Relaxed structures from a DFT study of F on O's site in amorphous In-Ga-Zn oxide (In:Ga:Zn = 3:1:2)

They can include metastable forms and reference structures, such as a clean host or a free molecule. Learned potentials proposed many of the starting structures, and made any amorphous part.

A periodic cell (FGa12In36O95Zn24, charge +1), relaxed in r2SCAN:
168
Lattice="12.9662 0 0 0 12.9662 0 0 0 12.9662" pbc="T T T"
Ga 0.694 0.428 0.084
O 6.825 8.649 0.099
Ga 8.961 11.725 0.188
In 10.575 1.998 0.433
In 12.177 5.437 0.593
Zn 7.389 1.715 0.755
O 0.999 4.44 0.826
Zn 3.97 0.06 0.882
O 6.121 5.708 0.865
O 8.862 2.999 1.022
O 4.925 11.18 1.042
O 12.65 12.23 1.113
O 2.15 0.512 1.199
In 10.885 9.323 1.224
Zn 7.702 4.499 1.325
O 7.63 12.833 1.367
Zn 4.784 4.35 1.495
In 0.762 10.505 1.486
O 11.711 7.228 1.721
In 3.554 9.655 1.681
O 6.242 2.995 1.789
O 4.577 7.891 1.772
O 1.564 8.459 1.787
O 9.757 11.212 1.817
In 6.913 7.662 1.901
O 9.087 8.428 1.97
F 10.792 4.641 2.066
O 10.393 1.212 2.451
Ga 1.658 4.207 2.551
O 3.347 5.014 2.615
O 8.193 5.857 2.607
In 6.01 11.903 2.686
O 4.475 0.592 2.759
In 10.024 6.804 2.939
Zn 0.446 7.326 2.869
O 6.903 9.867 2.925
O 12.055 10.147 2.88
O 2.34 10.92 2.887
In 11.462 12.291 2.897
Zn 8.739 0.286 3.053
Zn 9.904 3.063 3.065
In 2.102 0.578 3.257
O 0.43 5.414 3.281
O 1.414 2.623 3.454
In 5.709 2.088 3.61
In 4.002 6.736 3.601
In 8.928 10.047 3.585
O 6.128 7.065 3.829
O 7.001 0.432 4.02
O 0.023 0.124 4.179
O 8.412 3.352 4.274
In 7.109 5.143 4.276
Zn 2 9.559 4.336
O 9.734 11.98 4.273
O 5.442 3.901 4.534
O 10.043 8.481 4.525
O 11.326 3.3 4.56
O 10.705 5.842 4.615
O 3.807 8.681 4.565
O 5.212 11.213 4.614
Zn 12.81 2.042 4.654
Ga 12.3 4.908 4.667
O 0.576 8.202 4.655
In 5.973 9.146 4.702
Zn 11.858 9.316 4.713
O 2.622 0.492 5.243
O 7.741 10.364 5.528
O 3.625 6.144 5.585
O 1.715 10.781 5.816
In 3.591 11.719 5.845
In 6.755 12.231 5.795
In 9.584 3.833 5.906
O 8.118 5.661 5.984
O 0.268 5.538 6.112
O 11.677 10.65 6.074
In 10.143 7.012 6.244
In 4.249 4.325 6.331
In 0.239 12.21 6.275
Ga 0.525 7.326 6.36
In 9.998 11.913 6.386
O 0.236 2.548 6.503
O 6.171 8.06 6.53
O 4.341 2.271 6.734
In 4.034 7.897 6.745
O 8.309 0.16 6.8
In 2.204 1.888 6.804
O 11.87 7.994 6.948
O 11.503 0.189 7.061
O 5.128 12.555 7.078
O 10.443 5.134 7.244
Zn 7.922 9.44 7.219
Ga 7.092 6.54 7.273
O 3.85 10.078 7.333
O 1.944 7.955 7.365
O 5.698 5.187 7.528
O 2.385 3.916 7.59
O 8.78 7.767 7.551
O 9.841 2.586 7.679
Zn 1.925 9.935 7.689
Zn 11.862 1.901 7.845
Zn 0.453 4.526 7.757
O 1.439 0.247 7.868
O 9.554 10.547 8.038
In 11.532 9.717 8.136
Ga 8.679 1.243 8.216
In 5.319 1.355 8.315
O 0.369 10.721 8.365
O 6.708 10.11 8.648
O 7.191 2.249 8.715
O 4.361 7.553 8.828
In 4.88 11.145 8.844
Ga 10.362 4.279 8.851
O 12.109 3.642 9.005
O 0.507 6.196 9.047
O 7.162 6.634 9.165
Zn 2.671 3.48 9.421
In 2.363 7.062 9.414
In 5.242 5.613 9.527
Zn 9.116 7.38 9.465
O 9.046 0.056 9.618
In 0.458 12.417 9.588
O 5.942 12.759 9.593
In 8.321 10.954 9.781
O 11.909 1.135 9.903
O 3.966 2.011 9.855
O 10.463 5.974 9.891
O 11.428 8.535 9.905
O 3.015 11.522 9.878
In 6.156 8.427 9.969
O 3.268 5.23 10.119
Ga 12.131 6.827 10.113
O 9.269 3.634 10.275
O 11.553 11.483 10.309
Ga 7.586 3.003 10.356
O 8.265 8.881 10.405
Ga 10.603 0.048 10.631
O 1.929 8.734 10.577
Zn 3.195 0.317 10.786
O 6.258 4.215 10.839
O 1.524 3.28 10.934
O 4.939 9.938 10.943
In 12.518 2.883 10.965
Ga 3.059 10.112 11.092
O 5.488 6.91 11.28
Zn 11.479 9.873 11.323
O 1.362 0.045 11.379
Zn 6.425 0.004 11.41
Zn 9.779 5.077 11.58
In 4.96 2.615 11.668
O 7.028 1.865 11.758
O 7.563 11.459 11.835
O 12.795 6.594 11.866
Zn 6.925 5.854 11.981
O 4.627 0.55 12.145
In 2.283 4.774 12.141
O 11.208 4.007 12.306
Zn 8.587 8.425 12.296
O 9.923 0.223 12.367
O 8.703 6.393 12.376
O 9.82 9.996 12.452
O 2.736 6.718 12.574
In 1.224 8.116 12.557
Zn 6.035 10.311 12.599
O 12.5 1.797 12.797
O 3.856 3.68 12.935
O 12.584 9.482 12.894
O 2.474 10.114 12.857
Zn 4.572 7.035 12.964

A periodic cell (FGa12In36O95Zn24, charge +1), relaxed in HSE06:
168
Lattice="12.9662 0 0 0 12.9662 0 0 0 12.9662" pbc="T T T"
Zn 4.566 7.032 -0.001
Ga 0.7 0.421 0.087
O 6.83 8.646 0.123
Ga 8.96 11.727 0.18
In 10.582 1.987 0.441
In 12.174 5.435 0.581
Zn 7.396 1.719 0.734
O 1.003 4.474 0.842
Zn 3.968 0.06 0.895
O 6.129 5.709 0.867
O 8.874 2.989 0.996
O 4.924 11.17 1.055
O 12.674 12.218 1.126
O 2.145 0.519 1.22
In 10.875 9.327 1.226
Zn 7.72 4.493 1.339
O 7.617 12.831 1.357
Zn 4.791 4.345 1.487
In 0.754 10.48 1.495
O 11.687 7.207 1.721
In 3.545 9.642 1.659
O 6.258 2.999 1.795
O 4.567 7.892 1.782
O 1.544 8.441 1.761
O 9.747 11.228 1.816
In 6.906 7.652 1.906
O 9.09 8.437 1.984
F 10.828 4.596 2.062
O 10.402 1.203 2.452
Ga 1.662 4.236 2.565
O 3.362 5.015 2.629
O 8.202 5.858 2.618
In 6.001 11.9 2.69
O 4.495 0.604 2.764
In 10.017 6.82 2.949
Zn 0.427 7.333 2.867
O 6.905 9.873 2.946
O 12.039 10.145 2.871
O 2.339 10.866 2.872
In 11.474 12.286 2.895
Zn 8.752 0.235 3.024
Zn 9.931 3.051 3.086
In 2.094 0.632 3.265
O 0.445 5.429 3.313
O 1.406 2.647 3.453
In 5.743 2.08 3.599
In 4.022 6.73 3.614
In 8.923 10.042 3.589
O 6.135 7.059 3.821
O 7.01 0.417 4.015
O 0.025 0.132 4.176
O 8.429 3.36 4.278
In 7.115 5.135 4.277
O 9.749 11.951 4.274
Zn 2.014 9.557 4.352
O 10.034 8.487 4.529
O 11.327 3.317 4.587
O 5.475 3.869 4.554
O 10.705 5.864 4.613
O 3.817 8.66 4.585
O 5.209 11.214 4.613
Zn 12.806 2.051 4.662
Ga 12.293 4.926 4.676
O 0.57 8.214 4.658
In 5.965 9.15 4.703
Zn 11.846 9.322 4.716
O 2.632 0.508 5.236
O 7.725 10.36 5.531
O 3.655 6.128 5.59
O 1.732 10.813 5.814
In 3.604 11.742 5.839
In 6.764 12.227 5.786
In 9.572 3.825 5.916
O 8.095 5.651 5.986
O 0.247 5.553 6.125
O 11.693 10.656 6.082
In 10.14 7.01 6.247
In 4.262 4.315 6.34
In 0.241 12.216 6.276
Ga 0.517 7.338 6.359
In 10.012 11.906 6.386
O 0.245 2.539 6.506
O 6.155 8.058 6.518
In 4.028 7.894 6.742
O 8.32 0.132 6.797
In 2.197 1.886 6.813
O 4.322 2.275 6.758
O 11.858 8 6.941
O 11.504 0.191 7.037
O 5.147 12.563 7.063
O 10.41 5.132 7.24
Zn 7.923 9.442 7.221
Ga 7.071 6.541 7.261
O 3.857 10.094 7.325
O 1.941 7.966 7.355
O 5.687 5.184 7.544
O 8.769 7.759 7.534
O 2.381 3.902 7.597
O 9.828 2.576 7.669
Zn 1.928 9.952 7.678
Zn 11.857 1.901 7.838
Zn 0.461 4.533 7.763
O 1.424 0.252 7.87
O 9.573 10.539 8.04
In 11.547 9.714 8.132
Ga 8.678 1.225 8.207
In 5.306 1.356 8.315
O 0.368 10.728 8.375
O 7.186 2.217 8.713
O 6.715 10.122 8.662
Ga 10.363 4.285 8.848
O 4.35 7.559 8.817
In 4.881 11.141 8.832
O 12.099 3.643 9.006
O 0.509 6.213 9.053
O 7.14 6.655 9.148
Zn 2.678 3.495 9.437
In 2.361 7.065 9.407
Zn 9.092 7.366 9.448
In 5.233 5.63 9.529
O 9.049 0.033 9.608
In 0.452 12.422 9.594
O 5.868 12.771 9.601
In 8.342 10.929 9.783
O 11.903 1.141 9.903
O 3.963 2.019 9.859
O 10.467 5.986 9.879
O 11.453 8.551 9.899
O 3.031 11.501 9.883
In 6.152 8.431 9.962
O 3.27 5.25 10.116
Ga 12.131 6.839 10.116
O 9.245 3.654 10.247
Ga 7.571 3.012 10.333
O 11.568 11.501 10.338
O 8.26 8.874 10.404
Ga 10.6 0.053 10.632
O 1.941 8.715 10.585
Zn 3.215 0.295 10.787
O 6.245 4.215 10.818
O 1.499 3.328 10.936
O 4.946 9.923 10.947
In 12.515 2.88 10.963
Ga 3.069 10.092 11.09
O 5.488 6.923 11.274
Zn 11.484 9.878 11.329
Zn 6.425 0.008 11.395
O 1.367 0.051 11.375
Zn 9.787 5.072 11.562
O 7.015 1.876 11.738
In 4.956 2.612 11.654
O 7.567 11.459 11.822
O 12.777 6.611 11.873
Zn 6.911 5.857 11.979
O 4.627 0.563 12.159
In 2.287 4.777 12.154
O 11.22 4.007 12.293
Zn 8.579 8.414 12.296
O 9.916 0.23 12.362
O 8.698 6.378 12.358
O 9.818 9.991 12.461
O 2.73 6.713 12.574
In 1.22 8.11 12.554
Zn 6.041 10.306 12.603
O 12.491 1.778 12.786
O 2.477 10.1 12.848
O 3.871 3.692 12.914
O 12.576 9.473 12.908

A periodic cell (FGa12In36O95Zn24, charge -1), relaxed in r2SCAN:
168
Lattice="12.9662 0 0 0 12.9662 0 0 0 12.9662" pbc="T T T"
O 3.838 3.619 0.007
Zn 4.588 7.015 0.012
Ga 0.579 0.452 0.124
O 6.794 8.689 0.104
Ga 8.943 11.717 0.224
In 10.322 1.981 0.425
In 12.155 5.431 0.561
Zn 7.622 1.796 0.703
O 0.991 4.452 0.842
Zn 3.912 0.053 0.878
O 6.05 5.855 0.891
O 4.89 11.197 1.066
O 2.087 0.524 1.201
Zn 7.665 4.505 1.153
O 12.613 12.208 1.171
In 10.847 9.306 1.251
Zn 4.84 4.373 1.44
O 7.635 12.859 1.422
In 0.727 10.49 1.512
O 11.684 7.195 1.732
In 3.533 9.673 1.7
O 6.412 3.028 1.777
O 4.556 7.932 1.81
O 1.54 8.459 1.821
In 6.887 7.713 1.909
O 9.72 11.177 1.876
F 10.739 4.575 2.033
O 9.053 8.409 2.017
O 8.217 5.771 2.504
O 10.39 1.177 2.553
Ga 1.682 4.21 2.551
O 3.386 4.988 2.606
O 4.49 0.629 2.714
In 6.015 11.923 2.691
Zn 0.416 7.318 2.887
O 6.876 9.873 2.944
O 12.027 10.114 2.917
O 2.315 10.927 2.901
In 9.996 6.782 2.954
In 11.437 12.268 2.955
Zn 8.717 0.311 3.114
Zn 10.1 3.011 3.158
In 2.101 0.572 3.261
O 0.458 5.412 3.303
O 1.437 2.625 3.455
In 5.756 2.095 3.559
In 4.037 6.721 3.591
In 8.903 10.047 3.634
O 6.172 7.054 3.828
O 6.979 0.436 4.077
O 0.043 0.11 4.209
O 8.495 3.339 4.224
In 7.164 5.119 4.216
Zn 1.992 9.527 4.339
O 9.701 11.979 4.329
O 5.496 3.887 4.52
O 11.414 3.3 4.622
O 10.737 5.852 4.614
O 9.999 8.455 4.563
O 3.806 8.662 4.586
O 5.198 11.235 4.636
Zn 12.892 2.032 4.701
Ga 12.332 4.927 4.697
O 0.553 8.188 4.679
In 5.959 9.158 4.73
Zn 11.819 9.287 4.764
O 2.688 0.523 5.229
O 7.701 10.352 5.549
O 3.618 6.107 5.556
O 1.704 10.776 5.788
In 9.582 3.803 5.912
In 3.573 11.725 5.865
In 6.727 12.232 5.86
O 8.128 5.635 5.971
O 0.305 5.53 6.137
O 11.632 10.652 6.088
In 4.284 4.303 6.322
In 10.128 6.982 6.288
In 0.219 12.171 6.285
Ga 0.498 7.322 6.397
In 9.967 11.951 6.437
O 0.315 2.503 6.544
O 6.16 8.023 6.516
In 4.035 7.849 6.744
O 4.406 2.273 6.786
O 8.261 0.174 6.882
In 2.283 1.846 6.867
O 11.846 8.014 6.955
O 11.524 0.169 7.095
O 5.081 12.582 7.142
O 10.511 5.089 7.198
Zn 7.954 9.402 7.238
Ga 7.107 6.528 7.285
O 3.818 10.069 7.322
O 1.945 7.937 7.358
O 5.667 5.255 7.501
O 9.888 2.531 7.588
O 2.426 3.898 7.624
O 8.776 7.72 7.622
Zn 1.905 9.909 7.658
Zn 0.49 4.487 7.766
O 1.483 0.173 7.852
Zn 11.889 1.88 7.862
O 9.491 10.571 8.024
In 11.463 9.733 8.186
Ga 8.679 1.318 8.29
O 0.351 10.684 8.33
In 5.403 1.378 8.404
O 6.584 10.094 8.505
Ga 10.411 4.257 8.826
O 4.317 7.551 8.838
In 4.811 11.161 8.846
O 7.221 2.254 8.853
O 12.156 3.587 8.996
O 0.475 6.209 9.005
O 7.125 6.628 9.18
In 2.32 7.054 9.415
Zn 2.652 3.451 9.467
In 5.202 5.607 9.537
O 9.093 0.055 9.605
In 0.458 12.374 9.573
O 6.117 12.627 9.605
Zn 9.045 7.357 9.688
In 8.077 11.133 9.677
O 3.839 1.844 9.806
O 10.502 5.912 9.816
O 11.935 1.084 9.918
In 6.116 8.442 9.915
O 11.402 8.515 9.931
O 2.948 11.497 9.886
O 9.335 3.486 10.126
O 3.193 5.24 10.146
Ga 12.104 6.799 10.113
O 11.571 11.409 10.239
O 8.146 9.09 10.315
O 5.889 3.914 10.471
Ga 7.591 3.165 10.607
O 1.904 8.714 10.598
Ga 10.628 12.938 10.626
Zn 3.057 0.291 10.809
O 4.898 9.941 10.933
In 12.462 2.858 11.007
O 1.499 3.232 10.986
Ga 3.027 10.092 11.105
O 5.516 6.903 11.276
Zn 11.477 9.857 11.341
O 1.261 12.943 11.436
Zn 9.69 5.048 11.533
Zn 6.379 12.964 11.476
In 4.867 2.533 11.634
O 6.944 1.819 11.826
O 12.839 6.585 11.848
O 8.886 6.839 11.806
O 7.511 11.462 11.914
Zn 7.09 6.09 11.998
O 4.533 0.474 12.113
O 7.954 4.316 12.24
In 2.284 4.761 12.161
Zn 8.528 8.692 12.206
O 11.2 4.085 12.261
O 9.982 0.079 12.356
O 9.855 10.066 12.488
O 2.746 6.705 12.633
In 1.223 8.097 12.584
Zn 5.977 10.337 12.596
O 12.333 1.781 12.843
O 12.564 9.452 12.926
O 2.452 10.097 12.871

A periodic cell (FGa12In36O95Zn24, charge -1), relaxed in HSE06:
168
Lattice="12.9662 0 0 0 12.9662 0 0 0 12.9662" pbc="T T T"
Zn 4.59 7.014 0.009
Ga 0.584 0.448 0.129
O 6.797 8.683 0.125
Ga 8.939 11.705 0.22
In 10.328 1.942 0.445
In 12.158 5.439 0.545
Zn 7.626 1.786 0.69
Zn 3.914 0.055 0.895
O 1 4.494 0.854
O 6.055 5.862 0.896
O 4.887 11.185 1.08
O 2.085 0.531 1.223
Zn 7.671 4.511 1.155
O 12.638 12.202 1.188
In 10.839 9.305 1.255
Zn 4.843 4.371 1.438
O 7.619 12.842 1.422
In 0.717 10.468 1.521
O 11.664 7.181 1.731
In 3.521 9.66 1.678
O 6.422 3.029 1.78
O 4.543 7.932 1.822
O 1.521 8.442 1.79
In 6.877 7.713 1.919
O 9.71 11.18 1.878
F 10.759 4.549 2.02
O 9.053 8.409 2.026
O 8.225 5.766 2.519
O 10.404 1.154 2.577
Ga 1.683 4.239 2.562
O 3.397 4.992 2.619
O 4.514 0.637 2.72
In 6.006 11.916 2.695
Zn 0.4 7.325 2.884
O 12.014 10.112 2.909
O 2.311 10.873 2.887
In 9.989 6.79 2.958
O 6.875 9.869 2.964
In 11.449 12.258 2.96
Zn 8.73 0.257 3.094
Zn 10.105 3.001 3.166
In 2.087 0.623 3.271
O 0.47 5.427 3.332
O 1.426 2.648 3.45
In 5.795 2.085 3.55
In 4.054 6.715 3.604
In 8.897 10.037 3.635
O 6.174 7.044 3.821
O 6.988 0.419 4.076
O 0.046 0.116 4.21
O 8.503 3.34 4.235
In 7.168 5.109 4.218
O 9.715 11.94 4.335
Zn 2.003 9.529 4.357
O 5.524 3.854 4.533
O 11.406 3.32 4.634
O 10.741 5.882 4.611
O 9.991 8.463 4.565
O 3.813 8.642 4.606
O 5.196 11.235 4.634
Zn 12.877 2.042 4.701
Ga 12.323 4.942 4.705
O 0.548 8.2 4.68
In 5.95 9.16 4.735
Zn 11.807 9.291 4.769
O 2.692 0.534 5.224
O 7.684 10.345 5.55
O 3.644 6.088 5.561
O 1.721 10.807 5.79
In 9.568 3.789 5.922
In 3.586 11.744 5.86
In 6.736 12.223 5.852
O 8.109 5.623 5.969
O 0.284 5.545 6.149
O 11.653 10.658 6.097
In 4.299 4.291 6.33
In 10.126 6.978 6.29
In 0.224 12.18 6.291
Ga 0.492 7.333 6.394
In 9.983 11.943 6.437
O 0.316 2.495 6.538
O 6.14 8.017 6.503
In 4.027 7.841 6.742
O 4.386 2.274 6.812
O 8.272 0.147 6.875
In 2.271 1.848 6.869
O 11.836 8.019 6.947
O 11.525 0.171 7.076
O 5.099 12.586 7.127
O 10.481 5.084 7.189
Zn 7.963 9.405 7.239
Ga 7.09 6.53 7.27
O 1.942 7.948 7.349
O 3.822 10.087 7.316
O 5.661 5.248 7.512
O 9.87 2.517 7.58
O 2.417 3.881 7.631
O 8.764 7.709 7.601
Zn 1.908 9.924 7.652
Zn 0.497 4.499 7.775
O 1.465 0.189 7.862
Zn 11.877 1.887 7.85
O 9.511 10.564 8.021
In 11.482 9.732 8.181
Ga 8.668 1.3 8.278
O 0.353 10.7 8.34
In 5.392 1.373 8.407
O 6.59 10.098 8.512
Ga 10.417 4.277 8.826
O 4.31 7.55 8.826
In 4.818 11.159 8.831
O 7.213 2.226 8.852
O 12.146 3.589 8.992
O 0.486 6.222 9.018
O 7.106 6.646 9.161
In 2.326 7.055 9.414
Zn 2.663 3.459 9.481
In 5.204 5.612 9.538
O 9.088 0.034 9.596
In 0.443 12.391 9.578
O 6.09 12.627 9.599
Zn 9.021 7.341 9.679
In 8.082 11.118 9.675
O 3.847 1.849 9.817
O 10.512 5.933 9.8
O 11.921 1.094 9.924
In 6.111 8.441 9.907
O 11.437 8.537 9.923
O 2.98 11.489 9.894
O 9.309 3.525 10.099
O 3.203 5.252 10.141
Ga 12.11 6.815 10.116
O 8.135 9.091 10.31
O 11.583 11.427 10.26
O 5.889 3.916 10.461
Ga 7.583 3.168 10.599
O 1.921 8.704 10.597
Ga 10.619 12.94 10.625
Zn 3.072 0.279 10.815
O 4.908 9.922 10.935
In 12.46 2.861 11.006
O 1.478 3.276 10.989
Ga 3.043 10.079 11.098
O 5.522 6.907 11.267
Zn 11.478 9.864 11.347
O 1.261 12.959 11.43
Zn 6.375 0.001 11.463
Zn 9.686 5.038 11.521
In 4.875 2.536 11.627
O 6.938 1.823 11.816
O 8.876 6.832 11.779
O 12.827 6.618 11.855
O 7.508 11.46 11.907
Zn 7.086 6.085 11.999
O 4.534 0.49 12.129
O 11.23 4.115 12.227
O 7.95 4.313 12.242
In 2.292 4.769 12.168
Zn 8.517 8.68 12.199
O 9.976 0.062 12.353
O 9.849 10.049 12.5
O 2.747 6.709 12.617
In 1.224 8.102 12.575
Zn 5.981 10.329 12.601
O 12.327 1.77 12.836
O 12.557 9.452 12.939
O 2.457 10.086 12.859
O 3.855 3.636 12.951
